Relaxed point defects in Al4TiO8 (C2/m)

Each is one defect in a periodic cell, named by the atoms that it adds and removes. Nearby atoms may have rearranged, and its site needn't be the most stable one. Unless it was free, the lattice is the bulk crystal's, which may come from another functional.

Cu in place of one Al atom (Al31CuO64Ti8, charge -1, atomic moments summing to 1 μB), loosely relaxed in r2SCAN:
104
Lattice="5.1459 -5.8694 -7.6846 -5.1459 -5.8694 7.6846 -6.5777 -5.8694 -7.6827" pbc="T T T"
Al -0.269 -10.264 -12.536
O -2.11 -10.271 -11.851
O -0.076 -8.785 -11.18
Al -1.894 -11.742 -10.501
Al -1.895 -8.801 -10.503
O -3.727 -11.742 -10.092
O -3.726 -8.803 -10.092
Al -4.653 -13.211 -9.896
Al -4.653 -10.272 -9.894
Al 1.208 -8.81 -9.929
O -1.554 -10.274 -9.422
O -1.547 -7.34 -9.43
O -5.446 -16.142 -8.321
O -5.433 -13.214 -8.317
O -5.435 -10.268 -8.316
O 0.454 -8.824 -8.346
O -5.445 -7.34 -8.32
Ti -0.688 -10.268 -7.693
Ti -0.712 -7.321 -7.683
Ti 5.129 -5.873 -7.68
O -1.795 -5.874 -7.169
O -1.836 -11.743 -7.047
O -1.837 -8.818 -7.04
O -5.816 -14.656 -5.936
O -5.766 -11.741 -5.938
O 0.143 -10.276 -5.945
O -5.818 -8.827 -5.936
O 0.136 -7.339 -5.941
O -5.79 -5.871 -5.938
Al -2.63 -11.741 -5.482
Al -2.638 -8.816 -5.471
Al 3.22 -7.34 -5.456
Al 3.22 -4.404 -5.456
Cu -2.664 -5.87 -5.423
O -3.577 -13.192 -5.275
O -3.576 -10.291 -5.276
O 2.3 -8.81 -5.249
O -3.665 -7.473 -5.24
O 2.296 -5.872 -5.245
O -3.664 -4.269 -5.232
Al 0.468 -8.806 -4.859
Al -5.414 -7.35 -4.853
Al 0.459 -5.872 -4.856
Al -5.403 -13.207 -4.848
Al -5.402 -10.277 -4.847
O -7.258 -13.197 -4.166
O -1.376 -11.741 -4.19
O -7.258 -10.286 -4.166
O -1.37 -8.811 -4.187
O -7.255 -7.342 -4.166
O -1.317 -5.871 -4.114
O -5.194 -11.741 -3.51
O 0.669 -10.278 -3.503
O -5.221 -8.829 -3.497
O 0.683 -7.356 -3.501
O -5.217 -5.872 -3.51
O 0.683 -4.387 -3.499
Al -7.045 -11.741 -2.82
Al -1.177 -10.272 -2.843
Al -7.04 -8.811 -2.818
Al -1.174 -7.337 -2.839
Al -1.174 -4.408 -2.839
O -3.005 -13.213 -2.457
O -3.004 -10.27 -2.457
O -8.878 -11.741 -2.406
O -8.872 -8.811 -2.408
O -3.002 -7.341 -2.445
O -3.002 -4.405 -2.443
Al -3.932 -5.873 -2.262
Al -9.806 -13.209 -2.213
Al -3.926 -11.741 -2.237
Al -9.807 -10.274 -2.213
Al -3.937 -8.805 -2.244
O -0.843 -11.741 -1.749
O -6.693 -10.273 -1.746
O -0.84 -8.806 -1.747
O -6.701 -7.34 -1.736
O -0.823 -5.872 -1.728
O -0.841 -2.938 -1.747
O -4.665 -11.743 -0.653
O -4.691 -8.79 -0.661
O -4.697 -5.873 -0.671
Ti -5.861 -10.297 0.003
Ti -0.023 -8.802 0.001
Ti -5.829 -7.352 -0.01
Ti -0.011 -5.873 0.002
Ti -0.023 -2.939 0.001
O -1.175 -10.274 0.634
O -6.985 -8.798 0.645
O -1.176 -7.33 0.632
O -1.175 -4.415 0.632
O -1.177 -1.47 0.634
O -5.01 -10.275 1.742
O -5.004 -7.339 1.74
Al -7.783 -8.797 2.215
Al -1.922 -7.337 2.228
Al -1.921 -4.408 2.228
O -2.847 -8.803 2.436
O -2.851 -5.872 2.438
Al -4.678 -8.81 2.826
Al -4.679 -5.873 2.825
O -6.515 -8.801 3.498
O -4.477 -7.336 4.181
Al -6.323 -7.34 4.842

Cu in place of one Al atom (Al31CuO64Ti8, charge +1, atomic moments summing to 1 μB), loosely relaxed in r2SCAN:
104
Lattice="5.1459 -5.8694 -7.6846 -5.1459 -5.8694 7.6846 -6.5777 -5.8694 -7.6827" pbc="T T T"
Al -0.296 -10.264 -12.519
O -2.112 -10.26 -11.85
O -0.067 -8.781 -11.174
Al -1.901 -11.736 -10.496
Al -1.901 -8.802 -10.517
O -3.721 -11.733 -10.099
O -3.716 -8.789 -10.097
Al -4.644 -13.204 -9.897
Al -4.644 -10.262 -9.899
Al 1.22 -8.802 -9.926
O -1.551 -10.262 -9.418
O -1.523 -7.327 -9.437
O -5.433 -16.138 -8.321
O -5.424 -13.202 -8.319
O -5.423 -10.258 -8.322
O 0.455 -8.81 -8.339
O -5.434 -7.325 -8.321
Ti -6.544 -11.729 -7.673
Ti -0.701 -10.279 -7.687
Ti -0.646 -7.343 -7.668
O -1.818 -5.893 -7.187
O -1.851 -11.738 -7.042
O -1.829 -8.791 -7.046
O -5.748 -14.667 -5.934
O -5.731 -11.728 -5.939
O 0.123 -10.264 -5.943
O -5.729 -8.784 -5.933
O 0.135 -7.324 -5.936
O -5.789 -5.854 -5.927
Al -2.633 -11.729 -5.462
Al -2.626 -8.795 -5.471
Al 3.221 -7.334 -5.461
Cu -2.62 -5.835 -5.518
Al 3.22 -4.393 -5.463
O -3.565 -13.193 -5.257
O -3.56 -10.262 -5.259
O 2.291 -8.8 -5.254
O -3.641 -7.376 -5.276
O 2.299 -5.863 -5.255
O -3.646 -4.33 -5.205
Al -5.394 -13.201 -4.85
Al -5.387 -10.256 -4.848
Al 0.472 -8.804 -4.84
Al -5.434 -7.314 -4.836
Al 0.485 -5.867 -4.834
O -7.248 -13.193 -4.175
O -1.372 -11.733 -4.18
O -7.242 -10.263 -4.176
O -1.373 -8.786 -4.183
O -7.256 -7.333 -4.166
O -1.336 -5.864 -4.133
O -5.188 -11.73 -3.511
O 0.67 -10.269 -3.503
O -5.204 -8.807 -3.492
O 0.68 -7.337 -3.501
O -5.216 -5.865 -3.501
O 0.68 -4.389 -3.503
Al -7.037 -11.731 -2.848
Al -1.173 -10.269 -2.836
Al -7.044 -8.797 -2.833
Al -1.176 -7.336 -2.823
Al -1.177 -4.394 -2.823
O -2.996 -13.207 -2.449
O -8.859 -11.734 -2.418
O -2.996 -10.26 -2.447
O -8.863 -8.806 -2.414
O -3.003 -7.331 -2.445
O -3.001 -4.4 -2.438
Al -9.8 -13.197 -2.216
Al -3.91 -11.734 -2.245
Al -9.798 -10.269 -2.215
Al -3.927 -8.798 -2.234
Al -3.932 -5.866 -2.242
O -0.837 -11.733 -1.74
O -6.676 -10.274 -1.747
O -0.829 -8.801 -1.741
O -6.7 -7.34 -1.731
O -0.823 -5.864 -1.736
O -0.829 -2.925 -1.74
O -4.659 -11.738 -0.655
O -4.71 -5.872 -0.654
O -4.698 -8.803 -0.648
Ti 0 -11.73 0.001
Ti -5.805 -10.272 0.003
Ti -0.014 -8.798 -0.007
Ti -5.859 -7.332 0.001
Ti -0.017 -2.926 -0.015
O -1.156 -10.255 0.638
O -6.988 -8.823 0.648
O -1.137 -7.326 0.646
O -1.133 -4.39 0.65
O -1.152 -1.471 0.641
O -5.027 -10.283 1.747
O -5.027 -7.338 1.742
Al -7.779 -8.79 2.228
Al -1.924 -7.329 2.221
Al -1.922 -4.395 2.224
O -2.857 -8.796 2.426
O -2.853 -5.862 2.427
Al -4.677 -8.799 2.841
Al -4.677 -5.866 2.829
O -6.518 -8.808 3.506
O -4.475 -7.329 4.18
Al -6.319 -7.325 4.846

Cu in place of one Al atom (Al31CuO64Ti8, charge +3, atomic moments summing to 0.9 μB), loosely relaxed in r2SCAN:
104
Lattice="5.1459 -5.8694 -7.6846 -5.1459 -5.8694 7.6846 -6.5777 -5.8694 -7.6827" pbc="T T T"
Al -0.376 -10.186 -12.439
O -2.122 -10.28 -11.833
O -0.083 -8.773 -11.169
Al -1.912 -11.739 -10.475
Al -1.916 -8.765 -10.446
O -3.727 -11.739 -10.075
O -3.728 -8.801 -10.077
Al 1.255 -8.809 -9.993
Al -4.657 -13.206 -9.904
Al -4.658 -10.272 -9.904
O -1.534 -10.255 -9.403
O -1.514 -7.299 -9.339
O 0.561 -8.846 -8.36
O -5.447 -16.138 -8.315
O -5.481 -13.215 -8.342
O -5.481 -10.262 -8.341
O -5.447 -7.339 -8.314
Ti -0.702 -10.314 -7.682
Ti -0.465 -7.482 -7.73
O -1.841 -11.739 -7.051
O -1.766 -8.763 -7.074
O -5.785 -11.738 -5.96
O 0.129 -10.269 -5.956
O 0.216 -7.326 -5.982
O -5.854 -14.627 -5.91
O -5.855 -8.849 -5.91
O -5.555 -5.869 -5.916
Cu -3.68 -5.868 -5.826
O -1.893 -5.869 -5.708
Al -2.647 -11.738 -5.464
Al -2.583 -8.822 -5.521
O -3.8 -7.58 -5.404
Al 3.217 -7.346 -5.446
Al 3.217 -4.391 -5.447
O -3.801 -4.157 -5.403
O -3.566 -13.209 -5.296
O -3.566 -10.267 -5.296
O 2.308 -8.815 -5.243
O 2.331 -5.869 -5.229
Al 0.494 -8.814 -4.857
Al 0.559 -5.869 -4.878
Al -5.397 -13.171 -4.84
Al -5.398 -10.304 -4.841
Al -5.521 -7.423 -4.755
O -1.346 -5.869 -4.366
O -1.372 -11.739 -4.2
O -1.366 -8.787 -4.211
O -7.249 -13.196 -4.124
O -7.25 -10.282 -4.124
O -7.268 -7.327 -4.149
O -5.189 -11.738 -3.517
O 0.662 -10.27 -3.508
O -5.228 -8.835 -3.484
O 0.66 -7.334 -3.522
O -5.218 -5.869 -3.498
O 0.66 -4.404 -3.522
Al -1.18 -10.278 -2.888
Al -7.041 -11.739 -2.79
Al -7.061 -8.844 -2.762
Al -1.168 -7.396 -2.841
Al -1.168 -4.343 -2.84
O -2.997 -7.329 -2.557
O -2.997 -4.41 -2.557
O -2.998 -13.194 -2.472
O -2.997 -10.283 -2.471
O -8.867 -11.739 -2.376
O -8.874 -8.808 -2.393
Al -3.89 -8.8 -2.309
Al -3.915 -5.87 -2.269
Al -9.806 -13.204 -2.218
Al -3.932 -11.739 -2.246
Al -9.806 -10.274 -2.218
O -0.863 -5.869 -1.858
O -0.84 -11.739 -1.766
O -0.872 -8.837 -1.751
O -0.873 -2.902 -1.75
O -6.661 -10.31 -1.654
O -6.68 -7.354 -1.719
O -4.585 -8.761 -0.675
O -4.687 -5.869 -0.67
O -4.682 -11.738 -0.626
Ti -0.072 -11.739 -0.097
Ti -5.611 -10.125 -0.045
Ti -0.03 -8.798 -0.048
Ti -5.849 -7.294 0.002
Ti -0.049 -5.869 -0.007
Ti -0.03 -2.94 -0.047
O -6.913 -8.845 0.611
O -1.178 -7.337 0.628
O -1.178 -4.403 0.628
O -1.113 -10.314 0.68
O -1.114 -1.424 0.681
O -4.931 -10.281 1.703
O -5.017 -7.338 1.728
Al -7.73 -8.785 2.163
Al -1.908 -7.328 2.246
Al -1.908 -4.41 2.246
O -2.838 -8.793 2.442
O -2.843 -5.869 2.447
Al -4.652 -8.793 2.828
Al -4.658 -5.87 2.82
O -6.512 -8.82 3.473
O -4.484 -7.338 4.177
Al -6.327 -7.331 4.797

Fe in place of one Al atom (Al31FeO64Ti8, charge -1, atomic moments summing to 3.8 μB), loosely relaxed in r2SCAN:
104
Lattice="5.1459 -5.8694 -7.6846 -5.1459 -5.8694 7.6846 -6.5777 -5.8694 -7.6827" pbc="T T T"
Al -0.282 -10.255 -12.534
O -2.109 -10.273 -11.855
O -0.068 -8.789 -11.186
Al -1.892 -11.737 -10.5
Al -1.893 -8.797 -10.5
O -3.723 -11.739 -10.096
O -3.722 -8.8 -10.098
Al -4.647 -13.209 -9.893
Al -4.647 -10.268 -9.892
Al 1.213 -8.806 -9.923
O -1.55 -10.27 -9.427
O -1.542 -7.338 -9.434
O -5.436 -16.139 -8.322
O -5.427 -13.211 -8.316
O -5.428 -10.266 -8.316
O 0.466 -8.821 -8.342
O -5.436 -7.338 -8.322
Ti -0.688 -10.262 -7.692
Ti -0.702 -7.319 -7.686
Ti 5.138 -5.869 -7.683
O -1.851 -5.869 -7.165
O -1.844 -11.74 -7.043
O -1.853 -8.821 -7.04
O -5.8 -14.655 -5.935
O -5.762 -11.739 -5.934
O 0.139 -10.272 -5.939
O -5.8 -8.823 -5.935
O 0.125 -7.334 -5.934
O -5.748 -5.87 -5.938
Al -2.628 -11.739 -5.477
Al -2.623 -8.839 -5.468
Al 3.214 -7.335 -5.457
Fe -2.724 -5.87 -5.499
Al 3.214 -4.403 -5.457
O -3.577 -13.186 -5.265
O -3.577 -10.292 -5.264
O 2.297 -8.806 -5.249
O -3.646 -7.469 -5.24
O 2.29 -5.869 -5.243
O -3.646 -4.271 -5.238
Al 0.467 -8.802 -4.855
Al -5.428 -7.355 -4.85
Al -5.404 -13.201 -4.847
Al -5.404 -10.277 -4.848
Al 0.452 -5.869 -4.848
O -7.254 -13.199 -4.169
O -1.374 -11.738 -4.185
O -7.253 -10.279 -4.169
O -1.37 -8.814 -4.181
O -7.255 -7.335 -4.171
O -1.313 -5.868 -4.113
O -5.194 -11.739 -3.509
O 0.671 -10.275 -3.5
O -5.213 -8.817 -3.502
O 0.685 -7.356 -3.494
O -5.203 -5.868 -3.514
O 0.686 -4.384 -3.494
Al -7.038 -11.738 -2.817
Al -1.173 -10.268 -2.836
Al -7.038 -8.809 -2.815
Al -1.171 -7.326 -2.835
Al -1.171 -4.411 -2.836
O -3.001 -13.209 -2.457
O -3.001 -10.267 -2.457
O -8.872 -11.739 -2.412
O -8.867 -8.808 -2.413
O -3.002 -7.335 -2.448
O -3.002 -4.403 -2.447
Al -9.8 -13.205 -2.213
Al -3.923 -11.738 -2.238
Al -9.8 -10.272 -2.213
Al -3.933 -8.802 -2.239
Al -3.933 -5.869 -2.243
O -0.838 -11.738 -1.744
O -6.687 -10.269 -1.75
O -0.839 -8.801 -1.743
O -6.696 -7.336 -1.743
O -0.825 -5.869 -1.718
O -0.839 -2.937 -1.744
O -4.653 -11.739 -0.656
O -4.68 -8.787 -0.657
O -4.694 -5.868 -0.66
Ti -5.843 -10.296 -0.005
Ti -0.017 -8.799 0.001
Ti -5.839 -7.354 -0.006
Ti -0.006 -5.869 0.006
Ti -0.017 -2.937 0.001
O -1.164 -10.277 0.645
O -7 -8.786 0.645
O -1.171 -7.331 0.638
O -1.171 -4.407 0.638
O -1.165 -1.462 0.645
O -5.021 -10.273 1.75
O -5.008 -7.336 1.745
Al -7.77 -8.77 2.218
Al -1.923 -7.335 2.228
Al -1.922 -4.403 2.228
O -2.849 -8.802 2.436
O -2.849 -5.869 2.44
Al -4.679 -8.807 2.829
Al -4.678 -5.87 2.826
O -6.515 -8.794 3.503
O -4.475 -7.333 4.185
Al -6.32 -7.338 4.848

Fe in place of one Al atom (Al31FeO64Ti8, charge +1, atomic moments summing to 3.8 μB), relaxed in r2SCAN:
104
Lattice="5.1459 -5.8694 -7.6846 -5.1459 -5.8694 7.6846 -6.5777 -5.8694 -7.6827" pbc="T T T"
Al -0.22 -10.281 -12.559
O -2.099 -10.27 -11.862
O -0.06 -8.821 -11.192
Fe -1.912 -11.74 -10.506
Al -1.905 -8.786 -10.541
O -3.841 -11.74 -10.1
O -3.724 -8.815 -10.1
Al -4.702 -13.226 -9.893
Al -4.703 -10.255 -9.893
Al 1.212 -8.806 -9.927
O -1.566 -10.321 -9.447
O -1.548 -7.35 -9.425
O -5.44 -16.139 -8.32
O -5.452 -13.218 -8.305
O -5.453 -10.26 -8.305
O 0.424 -8.833 -8.35
O -5.439 -7.339 -8.32
Ti -0.715 -7.336 -7.691
Ti -0.631 -10.278 -7.597
O -1.837 -8.845 -7.054
O -1.854 -5.87 -7.057
O -1.816 -11.74 -7.023
O 0.116 -7.347 -5.955
O -5.759 -5.87 -5.953
O -5.771 -14.682 -5.932
O -5.766 -11.739 -5.942
O 0.163 -10.279 -5.927
O -5.771 -8.797 -5.932
Al -2.641 -11.74 -5.46
Al -2.631 -8.819 -5.476
Al 3.203 -7.331 -5.476
Al -2.638 -5.87 -5.474
Al 3.203 -4.408 -5.476
O -3.576 -13.204 -5.268
O -3.576 -10.275 -5.268
O -3.551 -7.35 -5.302
O -3.552 -4.39 -5.302
O 2.293 -8.802 -5.242
O 2.278 -5.87 -5.25
Al -5.405 -13.206 -4.866
Al -5.404 -10.274 -4.866
Al -5.365 -7.329 -4.876
Al 0.451 -5.87 -4.862
Al 0.471 -8.788 -4.826
O -7.249 -13.212 -4.173
O -1.37 -11.739 -4.186
O -7.249 -10.268 -4.173
O -1.377 -8.823 -4.191
O -7.244 -7.34 -4.177
O -1.384 -5.87 -4.19
O -5.087 -5.87 -3.582
O -5.205 -11.739 -3.509
O 0.675 -10.272 -3.496
O -5.206 -8.789 -3.509
O 0.646 -7.352 -3.516
O 0.645 -4.388 -3.516
Al -7.052 -8.825 -2.857
Al -7.04 -11.739 -2.828
Al -1.184 -10.272 -2.827
Al -1.181 -7.339 -2.834
Al -1.181 -4.4 -2.834
O -3.014 -13.205 -2.438
O -8.863 -11.74 -2.411
O -3.014 -10.273 -2.438
O -8.869 -8.796 -2.415
O -2.995 -7.346 -2.438
O -2.995 -4.394 -2.438
Al -9.791 -13.207 -2.204
Al -3.941 -11.739 -2.234
Al -9.791 -10.273 -2.203
Al -3.935 -8.803 -2.242
Al -3.904 -5.87 -2.242
O -6.712 -7.291 -1.762
O -0.827 -5.87 -1.752
O -0.839 -11.739 -1.748
O -6.694 -10.26 -1.74
O -0.836 -8.806 -1.747
O -0.837 -2.933 -1.747
O -4.719 -11.74 -0.65
O -4.722 -8.776 -0.665
O -4.697 -5.87 -0.664
Ti -0.007 -11.74 -0.009
Ti -5.861 -10.274 -0.007
Ti -0.025 -8.806 0.001
Ti -0.019 -5.87 0.001
Ti -0.026 -2.933 0
Ti -5.777 -7.332 0.087
O -1.168 -10.277 0.637
O -6.983 -8.765 0.631
O -1.172 -7.338 0.64
O -1.172 -4.402 0.64
O -1.168 -1.463 0.637
O -5.03 -10.262 1.73
O -4.983 -7.329 1.758
Al -7.778 -8.79 2.209
Al -1.929 -7.338 2.227
Al -1.928 -4.402 2.226
O -2.853 -8.808 2.443
O -2.85 -5.87 2.448
Al -4.676 -8.821 2.858
Al -4.657 -5.869 2.897
O -6.523 -8.786 3.494
O -4.471 -7.337 4.188
Al -6.33 -7.336 4.858

Fe in place of one Al atom (Al31FeO64Ti8, charge +3, atomic moments summing to 2 μB), loosely relaxed in r2SCAN:
104
Lattice="5.1459 -5.8694 -7.6846 -5.1459 -5.8694 7.6846 -6.5777 -5.8694 -7.6827" pbc="T T T"
Al -0.236 -10.254 -12.57
O -2.103 -10.283 -11.873
O -0.071 -8.836 -11.191
Al -1.904 -8.765 -10.568
Fe -1.884 -11.74 -10.519
O -3.732 -11.74 -10.137
O -3.7 -8.813 -10.104
Al -4.665 -13.228 -9.911
Al -4.665 -10.252 -9.911
Al 1.207 -8.809 -9.924
O -1.59 -10.364 -9.482
O -1.544 -7.353 -9.434
O 0.396 -8.856 -8.358
O -5.439 -16.138 -8.321
O -5.442 -13.204 -8.334
O -5.442 -10.275 -8.334
O -5.439 -7.341 -8.321
Ti -0.723 -7.338 -7.694
Ti -0.629 -10.276 -7.546
O -1.86 -5.87 -7.059
O -1.828 -11.739 -7.019
O -1.85 -8.847 -7.049
O -5.752 -11.739 -5.953
O 0.115 -7.352 -5.957
O -5.761 -14.667 -5.944
O 0.16 -10.28 -5.907
O -5.761 -8.812 -5.944
O -5.74 -5.87 -5.929
Al -2.641 -8.81 -5.465
Al 3.19 -7.331 -5.492
Al -2.637 -5.87 -5.474
Al 3.189 -4.408 -5.492
Al -2.646 -11.74 -5.448
O -3.578 -13.207 -5.253
O -3.578 -10.272 -5.253
O -3.567 -7.337 -5.261
O 2.273 -5.87 -5.261
O -3.568 -4.403 -5.261
O 2.292 -8.803 -5.245
Al -5.398 -13.199 -4.86
Al -5.397 -10.281 -4.86
Al -5.381 -7.356 -4.886
Al 0.45 -5.87 -4.873
Al 0.475 -8.781 -4.815
O -7.243 -13.208 -4.188
O -1.369 -11.739 -4.175
O -7.243 -10.27 -4.188
O -1.375 -8.811 -4.186
O -7.248 -7.326 -4.188
O -1.377 -5.87 -4.195
O -5.203 -11.739 -3.512
O 0.676 -10.268 -3.483
O -5.217 -8.773 -3.506
O 0.664 -7.334 -3.509
O -5.213 -5.87 -3.487
O 0.664 -4.405 -3.509
Al -7.049 -8.846 -2.883
Al -1.188 -7.333 -2.853
Al -1.188 -4.406 -2.853
Al -7.036 -11.739 -2.832
Al -1.192 -10.269 -2.838
O -3.014 -13.21 -2.43
O -8.854 -11.74 -2.416
O -3.014 -10.269 -2.43
O -8.846 -8.797 -2.419
O -3.007 -7.336 -2.447
O -3.007 -4.404 -2.447
Al -9.776 -13.208 -2.203
Al -3.942 -11.739 -2.228
Al -9.776 -10.272 -2.203
Al -3.939 -8.8 -2.239
Al -3.906 -5.87 -2.189
O -6.735 -7.247 -1.798
O -0.846 -5.87 -1.753
O -0.84 -11.739 -1.738
O -6.69 -10.258 -1.749
O -0.845 -8.799 -1.747
O -0.845 -2.941 -1.747
O -4.749 -8.754 -0.674
O -4.729 -11.739 -0.646
O -4.719 -5.87 -0.638
Ti -5.869 -10.271 -0.009
Ti -0.018 -8.802 -0.013
Ti -0.017 -5.87 -0.012
Ti -0.018 -2.938 -0.013
Ti -5.776 -7.334 0.138
O -1.146 -10.274 0.635
O -6.996 -8.763 0.635
O -1.154 -7.336 0.634
O -1.154 -4.405 0.634
O -1.146 -1.466 0.635
O -5.031 -10.257 1.727
O -4.986 -7.328 1.778
Al -7.787 -8.799 2.219
Al -1.932 -7.335 2.218
Al -1.933 -4.404 2.218
O -2.854 -8.805 2.44
O -2.855 -5.87 2.444
Al -4.671 -8.828 2.869
Al -4.651 -5.869 2.92
O -6.521 -8.798 3.499
O -4.471 -7.342 4.201
Al -6.338 -7.34 4.846
Ti -5.143 -5.87 7.68

Fe in place of one Al atom (Al31FeO64Ti8, charge -3, atomic moments summing to 1.8 μB), relaxed in r2SCAN:
104
Lattice="5.1459 -5.8694 -7.6846 -5.1459 -5.8694 7.6846 -6.5777 -5.8694 -7.6827" pbc="T T T"
Al -0.257 -10.275 -12.533
O -2.078 -10.155 -11.901
O -0.031 -8.782 -11.194
Fe -1.885 -11.741 -10.554
Al -1.896 -8.788 -10.531
O -3.81 -11.739 -10.072
O -3.735 -8.796 -10.133
Al -4.664 -13.215 -9.898
Al -4.664 -10.264 -9.898
Al 1.212 -8.801 -9.897
O -1.538 -10.168 -9.4
O -1.56 -7.325 -9.443
O -5.412 -16.145 -8.337
O -5.424 -13.219 -8.329
O -5.425 -10.259 -8.329
O 0.485 -8.789 -8.318
O -5.412 -7.333 -8.337
Ti -0.734 -10.261 -7.725
Ti -0.71 -7.326 -7.688
Ti 5.13 -5.87 -7.68
O -1.885 -11.739 -7.047
O -1.884 -8.796 -7.026
O -1.897 -5.87 -7.026
O -5.709 -14.667 -5.949
O -5.72 -11.74 -5.942
O 0.122 -10.267 -5.93
O -5.709 -8.813 -5.949
O 0.133 -7.328 -5.93
O -5.758 -5.871 -5.936
Al -2.628 -11.74 -5.476
Al -2.641 -8.805 -5.466
Al -2.651 -5.87 -5.459
Al 3.221 -7.346 -5.449
Al 3.22 -4.394 -5.449
O -3.569 -7.343 -5.252
O -3.57 -4.397 -5.252
O -3.559 -13.201 -5.246
O -3.558 -10.278 -5.246
O 2.282 -8.81 -5.239
O 2.306 -5.87 -5.213
Al -5.39 -13.207 -4.862
Al -5.389 -10.274 -4.862
Al 0.45 -8.809 -4.869
Al -5.402 -7.337 -4.848
Al 0.462 -5.871 -4.847
O -7.239 -13.186 -4.191
O -1.383 -11.739 -4.181
O -7.239 -10.293 -4.191
O -1.387 -8.804 -4.178
O -7.223 -7.456 -4.217
O -1.389 -5.87 -4.175
O -5.106 -5.872 -3.565
O -5.188 -11.739 -3.513
O 0.656 -10.274 -3.499
O -5.177 -8.828 -3.51
O 0.651 -7.348 -3.501
O 0.651 -4.391 -3.502
Al -7.036 -11.739 -2.832
Al -1.177 -10.271 -2.828
Al -7.042 -8.821 -2.847
Al -1.18 -7.34 -2.824
Al -1.18 -4.398 -2.824
O -3.005 -13.205 -2.452
O -8.876 -11.739 -2.451
O -3.005 -10.273 -2.453
O -8.881 -8.813 -2.449
O -3.005 -7.341 -2.435
O -3.005 -4.398 -2.435
Al -9.806 -13.203 -2.222
Al -3.93 -11.739 -2.23
Al -9.806 -10.276 -2.222
Al -3.934 -8.809 -2.213
Al -3.937 -5.87 -2.228
O -0.854 -11.739 -1.75
O -6.706 -10.285 -1.758
O -0.851 -8.808 -1.747
O -6.688 -7.442 -1.714
O -0.846 -5.869 -1.748
O -0.85 -2.931 -1.747
O -4.671 -11.739 -0.661
O -4.695 -5.869 -0.661
O -4.661 -8.82 -0.634
Ti -5.857 -10.282 -0.003
Ti -0.006 -8.811 0.009
Ti -5.878 -7.347 -0.041
Ti 0 -5.87 0.001
Ti -0.006 -2.927 0.009
O -1.19 -10.269 0.654
O -7.03 -8.814 0.659
O -1.178 -7.335 0.657
O -1.177 -4.404 0.657
O -1.191 -1.471 0.654
O -5.012 -10.282 1.755
O -5.025 -7.342 1.755
Al -7.787 -8.804 2.219
Al -1.934 -7.337 2.224
Al -1.934 -4.403 2.223
O -2.864 -8.8 2.446
O -2.858 -5.87 2.446
Al -4.696 -8.802 2.815
Al -4.697 -5.87 2.802
O -6.533 -8.805 3.506
O -4.49 -7.335 4.185
Al -6.323 -7.336 4.856

Fe in place of one Al atom (Al31FeO64Ti8, charge +2, atomic moments summing to 2.8 μB), loosely relaxed in r2SCAN:
104
Lattice="5.1459 -5.8694 -7.6846 -5.1459 -5.8694 7.6846 -6.5777 -5.8694 -7.6827" pbc="T T T"
Al -0.24 -10.251 -12.586
O -2.106 -10.283 -11.87
O -0.073 -8.835 -11.192
Al -1.904 -8.762 -10.568
Fe -1.885 -11.739 -10.521
O -3.734 -11.738 -10.137
O -3.702 -8.812 -10.105
Al -4.67 -13.227 -9.907
Al -4.671 -10.251 -9.907
Al 1.206 -8.807 -9.929
O -1.592 -10.36 -9.48
O -1.545 -7.352 -9.43
O 0.398 -8.857 -8.361
O -5.429 -16.136 -8.318
O -5.43 -13.203 -8.33
O -5.432 -10.274 -8.33
O -5.427 -7.341 -8.319
Ti -0.72 -7.334 -7.694
Ti -0.629 -10.27 -7.547
O -1.859 -5.869 -7.057
O -1.825 -11.738 -7.016
O -1.851 -8.848 -7.046
O -5.757 -11.737 -5.953
O 0.117 -7.351 -5.961
O -5.767 -14.665 -5.942
O 0.163 -10.279 -5.91
O -5.767 -8.81 -5.943
O -5.744 -5.868 -5.929
Al -2.638 -8.809 -5.459
Al 3.194 -7.33 -5.499
Al -2.634 -5.868 -5.47
Al 3.195 -4.407 -5.499
Al -2.645 -11.738 -5.443
O -3.575 -13.206 -5.251
O -3.574 -10.27 -5.251
O -3.564 -7.335 -5.26
O 2.277 -5.868 -5.263
O -3.564 -4.402 -5.26
O 2.296 -8.802 -5.248
Al -5.404 -13.195 -4.876
Al -5.403 -10.281 -4.876
Al -5.387 -7.356 -4.902
Al 0.452 -5.869 -4.873
Al 0.478 -8.778 -4.814
O -7.247 -13.207 -4.183
O -1.364 -11.738 -4.176
O -7.247 -10.269 -4.183
O -1.37 -8.81 -4.185
O -7.252 -7.324 -4.185
O -1.373 -5.869 -4.194
O -5.205 -11.738 -3.512
O 0.681 -10.265 -3.49
O -5.219 -8.771 -3.507
O 0.67 -7.332 -3.514
O -5.215 -5.869 -3.485
O 0.67 -4.405 -3.514
Al -7.05 -8.846 -2.884
Al -7.037 -11.738 -2.833
Al -1.185 -10.267 -2.822
Al -1.18 -7.331 -2.836
Al -1.18 -4.405 -2.836
O -3.017 -13.208 -2.431
O -8.855 -11.738 -2.416
O -3.017 -10.268 -2.431
O -8.848 -8.796 -2.42
O -3.01 -7.334 -2.449
O -3.01 -4.402 -2.45
Al -9.78 -13.206 -2.202
Al -3.942 -11.738 -2.232
Al -9.78 -10.271 -2.201
Al -3.94 -8.799 -2.244
Al -3.905 -5.869 -2.191
O -6.737 -7.248 -1.796
O -0.839 -5.868 -1.752
O -0.832 -11.737 -1.742
O -6.691 -10.256 -1.745
O -0.837 -8.798 -1.749
O -0.837 -2.939 -1.749
O -4.748 -8.75 -0.677
O -4.728 -11.738 -0.648
O -4.721 -5.869 -0.641
Ti -5.867 -10.271 -0.009
Ti -0.019 -8.803 -0.017
Ti -0.012 -5.875 -0.01
Ti -0.019 -2.941 -0.017
Ti -5.774 -7.335 0.138
O -1.15 -10.275 0.63
O -6.997 -8.76 0.638
O -1.162 -7.336 0.629
O -1.16 -4.402 0.629
O -1.152 -1.463 0.63
O -5.029 -10.255 1.724
O -4.983 -7.326 1.775
Al -7.784 -8.797 2.225
Al -1.925 -7.334 2.213
Al -1.925 -4.403 2.212
O -2.85 -8.804 2.437
O -2.85 -5.868 2.44
Al -4.668 -8.828 2.869
Al -4.646 -5.868 2.923
O -6.516 -8.797 3.499
O -4.465 -7.343 4.195
Al -6.331 -7.338 4.863
Ti -5.142 -5.875 7.669
